Relaxed structures: NaPbIrH6

Films of NaPbIrH6 with (110) faces were cut to different thicknesses. Each has the bulk's composition, and bare surfaces. The in-plane lattice was held at the bulk's, and all atoms relaxed.

NaPbIrH6 (F-43m), relaxed in PBEsol:
{"group": "F-43m", "cell": {"a": 7.373}, "sites": [["H", "24g", 0.0223, 0.25, 0.25], ["Ir", "4c", 0.25, 0.25, 0.25], ["Na", "4a", 0, 0, 0], ["Pb", "4b", 0, 0, 0.5]]}

The (110) surface of NaPbIrH6 (F-43m), 5.2 Å film, relaxed in HSE06:
18
Lattice="7.437 0 0 0 5.2587 0 0 0 17.9803" pbc="T T F"
H 5.357 1.061 6.753
H 5.357 4.197 6.753
H 7.198 0 7.628
Pb 7.333 2.629 7.726
Na 3.936 2.629 7.83
H 3.913 0 7.969
Ir 5.581 0 7.986
H 2.043 1.404 8.837
H 2.043 3.855 8.837
H 5.762 1.225 9.143
H 5.762 4.033 9.143
H 0.195 2.629 10.012
Ir 1.863 2.629 9.994
Na 0.217 0 10.15
Pb 3.615 0 10.255
H 3.479 2.629 10.352
H 1.639 1.568 11.227
H 1.639 3.691 11.227

The (110) surface of NaPbIrH6 (F-43m), 5.2 Å film, relaxed in PBEsol:
18
Lattice="7.3725 0 0 0 5.2131 0 0 0 17.9803" pbc="T T F"
H 5.318 1.048 6.726
H 5.318 4.165 6.726
H 7.161 0 7.622
Pb 7.273 2.607 7.731
Na 3.891 2.607 7.823
H 3.868 0 7.915
Ir 5.537 0 7.977
H 2.013 1.376 8.841
H 2.013 3.837 8.841
H 5.699 1.231 9.14
H 5.699 3.982 9.14
Ir 1.85 2.607 10.003
H 0.181 2.607 10.065
Na 0.205 0 10.158
Pb 3.587 0 10.25
H 3.475 2.607 10.358
H 1.632 1.559 11.254
H 1.632 3.655 11.254

The (110) surface of NaPbIrH6 (F-43m), 5.2 Å film, relaxed in r2SCAN:
18
Lattice="7.4316 0 0 0 5.255 0 0 0 17.9803" pbc="T T F"
H 5.35 1.062 6.75
H 5.35 4.193 6.75
H 7.195 0 7.63
Pb 7.337 2.627 7.716
Na 3.937 2.627 7.839
H 3.91 0 7.956
Ir 5.576 0 7.983
H 2.038 1.403 8.842
H 2.038 3.852 8.842
H 5.754 1.224 9.139
H 5.754 4.03 9.139
H 0.195 2.627 10.024
Ir 1.86 2.627 9.997
Na 0.221 0 10.141
Pb 3.621 0 10.264
H 3.479 2.627 10.351
H 1.634 1.565 11.23
H 1.634 3.69 11.23

The (110) surface of NaPbIrH6 (F-43m), 7.8 Å film, relaxed in HSE06:
27
Lattice="7.437 0 0 0 5.2587 0 0 0 20.5869" pbc="T T F"
H 5.455 1.081 6.583
H 5.455 4.178 6.583
H 7.287 0 7.609
H 3.967 0 7.731
Pb 7.263 2.629 7.713
Ir 5.633 0 7.805
Na 3.834 2.629 7.843
H 5.721 1.233 8.98
H 5.721 4.026 8.98
H 1.808 1.452 9.109
H 1.808 3.806 9.109
Na 0.09 0 10.293
Pb 3.748 0 10.293
H 0.123 2.629 10.293
Ir 1.798 2.629 10.293
H 3.469 2.629 10.293
H 1.808 1.452 11.478
H 1.808 3.806 11.478
H 5.721 1.233 11.607
H 5.721 4.026 11.607
Na 3.834 2.629 12.744
Ir 5.633 0 12.781
H 3.967 0 12.856
Pb 7.263 2.629 12.874
H 7.287 0 12.978
H 5.455 1.081 14.004
H 5.455 4.178 14.004

The (110) surface of NaPbIrH6 (F-43m), 7.8 Å film, relaxed in PBEsol:
27
Lattice="7.3725 0 0 0 5.2131 0 0 0 20.5869" pbc="T T F"
H 5.408 1.065 6.589
H 5.408 4.148 6.589
H 7.248 0 7.641
H 3.92 0 7.712
Pb 7.223 2.607 7.736
Ir 5.587 0 7.83
Na 3.805 2.607 7.856
H 5.665 1.231 9.015
H 5.665 3.982 9.015
H 1.786 1.419 9.111
H 1.786 3.794 9.111
Na 0.085 0 10.293
Pb 3.718 0 10.293
H 0.089 2.607 10.293
Ir 1.771 2.607 10.293
H 3.448 2.607 10.293
H 1.786 1.419 11.476
H 1.786 3.794 11.476
H 5.665 1.231 11.572
H 5.665 3.982 11.572
Na 3.805 2.607 12.731
Ir 5.587 0 12.757
H 3.92 0 12.875
H 7.248 0 12.946
Pb 7.223 2.607 12.851
H 5.408 1.065 13.998
H 5.408 4.148 13.998

The (110) surface of NaPbIrH6 (F-43m), 7.8 Å film, relaxed in r2SCAN:
27
Lattice="7.4316 0 0 0 5.255 0 0 0 20.5869" pbc="T T F"
H 5.447 1.08 6.581
H 5.447 4.175 6.581
H 7.285 0 7.613
H 3.964 0 7.721
Pb 7.272 2.627 7.706
Ir 5.63 0 7.805
Na 3.837 2.627 7.85
H 5.718 1.231 8.979
H 5.718 4.024 8.979
H 1.802 1.447 9.112
H 1.802 3.808 9.112
Na 0.087 0 10.293
Pb 3.75 0 10.293
H 0.118 2.627 10.293
Ir 1.79 2.627 10.293
H 3.464 2.627 10.293
H 1.802 1.447 11.475
H 1.802 3.808 11.475
H 5.718 1.231 11.608
H 5.718 4.024 11.608
Na 3.837 2.627 12.737
Ir 5.63 0 12.782
H 3.964 0 12.866
Pb 7.272 2.627 12.881
H 7.285 0 12.974
H 5.447 1.08 14.006
H 5.447 4.175 14.006

The (110) surface of NaPbIrH6 (F-43m), 10.4 Å film, relaxed in HSE06:
36
Lattice="7.437 0 0 0 5.2587 0 0 0 23.1934" pbc="T T F"
H 5.435 1.069 6.629
H 5.435 4.19 6.629
H 7.252 0 7.636
Pb 7.321 2.629 7.7
H 3.94 0 7.772
Na 3.899 2.629 7.776
Ir 5.606 0 7.862
H 1.976 1.442 8.901
H 1.976 3.817 8.901
H 5.729 1.236 9.024
H 5.729 4.023 9.024
H 0.173 2.629 10.028
Ir 1.845 2.629 10.076
Pb 3.697 0 10.2
Na 0.014 0 10.323
H 3.493 2.629 10.32
H 1.707 1.474 11.268
H 1.707 3.784 11.268
H 5.426 1.155 11.926
H 5.426 4.104 11.926
H 7.212 0 12.873
Na 3.732 2.629 12.871
Pb 7.416 2.629 12.994
Ir 5.564 0 13.117
H 3.891 0 13.165
H 2.01 1.394 14.17
H 2.01 3.865 14.17
H 5.694 1.188 14.293
H 5.694 4.071 14.293
Ir 1.887 2.629 15.331
Na 0.18 0 15.418
H 0.222 2.629 15.422
Pb 3.602 0 15.493
H 3.533 2.629 15.558
H 1.716 1.561 16.565
H 1.716 3.698 16.565

The (110) surface of NaPbIrH6 (F-43m), 10.4 Å film, relaxed in PBEsol:
36
Lattice="7.3725 0 0 0 5.2131 0 0 0 23.1934" pbc="T T F"
H 5.392 1.055 6.638
H 5.392 4.158 6.638
H 7.219 0 7.672
Pb 7.26 2.607 7.736
H 3.897 0 7.76
Na 3.851 2.607 7.816
Ir 5.564 0 7.888
H 1.93 1.412 8.948
H 1.93 3.801 8.948
H 5.671 1.237 9.059
H 5.671 3.976 9.059
H 0.146 2.607 10.103
Ir 1.824 2.607 10.125
Pb 3.676 0 10.24
Na 0.02 0 10.335
H 3.484 2.607 10.342
H 1.713 1.443 11.322
H 1.713 3.77 11.322
H 5.399 1.164 11.871
H 5.399 4.049 11.871
H 7.17 0 12.852
Na 3.706 2.607 12.858
Pb 7.362 2.607 12.954
H 3.832 0 13.09
Ir 5.51 0 13.068
H 1.985 1.37 14.135
H 1.985 3.843 14.135
H 5.616 1.195 14.245
H 5.616 4.019 14.245
Ir 1.878 2.607 15.305
Na 0.165 0 15.378
H 0.211 2.607 15.434
Pb 3.574 0 15.458
H 3.532 2.607 15.521
H 1.706 1.551 16.556
H 1.706 3.662 16.556

The (110) surface of NaPbIrH6 (F-43m), 10.4 Å film, relaxed in r2SCAN:
36
Lattice="7.4316 0 0 0 5.255 0 0 0 23.1934" pbc="T T F"
H 5.432 1.069 6.634
H 5.432 4.186 6.634
H 7.253 0 7.657
Pb 7.323 2.627 7.702
H 3.94 0 7.762
Na 3.898 2.627 7.797
Ir 5.604 0 7.868
H 1.966 1.44 8.921
H 1.966 3.815 8.921
H 5.721 1.234 9.03
H 5.721 4.021 9.03
H 0.168 2.627 10.049
Ir 1.839 2.627 10.095
Pb 3.702 0 10.217
Na 0.015 0 10.328
H 3.49 2.627 10.332
H 1.708 1.467 11.284
H 1.708 3.788 11.284
H 5.424 1.16 11.909
H 5.424 4.095 11.909
H 7.205 0 12.862
Na 3.731 2.627 12.865
Pb 7.418 2.627 12.976
H 3.883 0 13.144
Ir 5.555 0 13.099
H 2.005 1.393 14.163
H 2.005 3.862 14.163
H 5.682 1.187 14.272
H 5.682 4.068 14.272
Ir 1.888 2.627 15.325
Na 0.182 0 15.397
H 0.224 2.627 15.431
Pb 3.607 0 15.491
H 3.537 2.627 15.536
H 1.716 1.558 16.56
H 1.716 3.697 16.56
